Relaxed structures: I4/mmm TiAl3(112) on P-421c Pd4Se(001)

1 cell of TiAl3(112) on 1 of Pd4Se(001), with [11-1] along [100]; the film is strained by +4.0% and −2.6% in the plane and −0.3% along its normal. The learned potential PET-MAD placed the film on the substrate, for up to three pairs of terminations. DFT then relaxed up to 6 Å on each side of the interface, with the rest of the substrate held and the rest of the film rigid, and the same atoms of each slab alone.

The strained slab of I4/mmm TiAl3(112) alone (18 Al and 6 Ti atoms), relaxed in r2SCAN+rVV10:
24
Lattice="5.255 0 0 0 5.255 0 0 0 25.6" pbc="T T F"
Al 4.976 2.081 7.03
Al 2.552 0.728 7.108
Al 2.553 3.434 7.108
Ti 5.235 4.708 7.226
Ti 1.394 2.081 9.316
Al 4.049 0.753 9.398
Al 4.048 3.406 9.398
Al 1.453 4.708 9.429
Al 0.283 0.775 11.664
Al 2.909 2.076 11.661
Al 0.283 3.39 11.663
Ti 2.907 4.706 11.664
Al 1.78 0.763 13.938
Ti 4.405 2.079 13.938
Al 1.781 3.402 13.938
Al 4.406 4.703 13.935
Al 3.276 0.777 16.205
Al 0.609 2.079 16.167
Al 3.275 3.386 16.203
Ti 0.663 4.707 16.261
Ti 2.075 2.082 18.392
Al 4.785 0.795 18.473
Al 4.775 3.36 18.474
Al 2.345 4.71 18.506

The interface (18 Al, 20 Pd, 5 Se and 6 Ti atoms), relaxed in r2SCAN+rVV10:
49
Lattice="5.255 0 0 0 5.255 0 0 0 40.32" pbc="T T F"
Pd 1.288 2.043 7.219
Pd 3.991 3.22 7.232
Se 0.007 0.009 7.544
Pd 3.426 1.086 8.732
Pd 1.832 4.169 8.735
Pd 0.707 1.38 9.803
Pd 4.55 3.876 9.814
Se 2.628 2.626 10.604
Pd 3.842 0.697 11.563
Pd 1.421 4.564 11.565
Pd 1.218 1.953 12.603
Pd 4.037 3.302 12.603
Se 0 0 13.483
Pd 3.302 1.218 14.363
Pd 1.953 4.037 14.363
Pd 0.667 1.43 15.447
Pd 4.56 3.873 15.407
Se 2.664 2.589 16.333
Pd 1.436 4.532 17.142
Pd 3.88 0.686 17.274
Pd 4.247 3.302 18.16
Pd 1.284 1.857 18.291
Se 0.058 5.181 19.286
Pd 2.233 4.101 19.825
Pd 3.412 1.495 20.045
Ti 4.907 4.17 21.615
Al 2.231 2.792 21.827
Al 2.284 0.188 21.869
Al 4.872 1.541 21.918
Ti 1.17 1.499 24.049
Al 1.106 4.128 24.047
Al 3.784 0.19 24.073
Al 3.759 2.844 24.053
Al 0.03 0.204 26.322
Al 2.656 1.505 26.319
Al 0.029 2.819 26.321
Ti 2.654 4.135 26.322
Al 1.527 0.192 28.595
Ti 4.151 1.508 28.596
Al 1.527 2.831 28.596
Al 4.153 4.133 28.593
Al 0.356 1.508 30.824
Al 3.022 0.206 30.862
Al 3.022 2.815 30.861
Ti 0.409 4.136 30.919
Ti 1.821 1.512 33.05
Al 4.532 0.224 33.13
Al 4.521 2.789 33.131
Al 2.092 4.139 33.163

The interface (18 Al, 20 Pd, 5 Se and 6 Ti atoms), relaxed in r2SCAN+rVV10:
49
Lattice="5.255 0 0 0 5.255 0 0 0 40.32" pbc="T T F"
Pd 3.71 0.812 7.137
Pd 1.543 4.438 7.133
Pd 1.262 1.92 7.968
Pd 3.99 3.332 7.967
Se 5.255 5.252 8.793
Pd 3.305 1.255 9.792
Pd 1.95 4.004 9.792
Pd 0.676 1.39 10.821
Pd 4.578 3.865 10.824
Se 2.627 2.626 11.72
Pd 3.845 0.674 12.577
Pd 1.41 4.581 12.577
Pd 1.218 1.953 13.655
Pd 4.037 3.302 13.655
Se 0 0 14.536
Pd 1.979 4.054 15.325
Pd 3.346 1.245 15.445
Pd 0.692 1.355 16.489
Pd 4.687 3.813 16.494
Se 2.578 2.74 17.31
Pd 2.762 5.125 17.922
Pd 4.371 1.962 18.75
Se 1.007 0.604 19.453
Pd 1.792 3.058 19.882
Pd 4.314 4.388 20.099
Ti 1.804 0.557 21.799
Al 3.108 3.143 21.93
Al 0.452 3.17 21.923
Al 4.423 0.539 22.01
Al 1.805 2.021 24.167
Ti 4.435 2.065 24.151
Al 0.502 4.669 24.164
Al 3.108 4.66 24.169
Al 0.483 0.92 26.431
Al 3.122 0.92 26.431
Ti 1.799 3.544 26.431
Al 4.423 3.546 26.428
Al 0.495 2.418 28.706
Al 3.11 2.417 28.705
Al 1.796 5.043 28.703
Ti 4.426 5.042 28.706
Al 4.427 1.247 30.934
Ti 1.799 1.3 31.028
Al 0.479 3.912 30.971
Al 3.124 3.913 30.972
Al 0.453 0.157 33.241
Al 3.142 0.167 33.24
Ti 4.43 2.712 33.16
Al 1.803 2.982 33.273
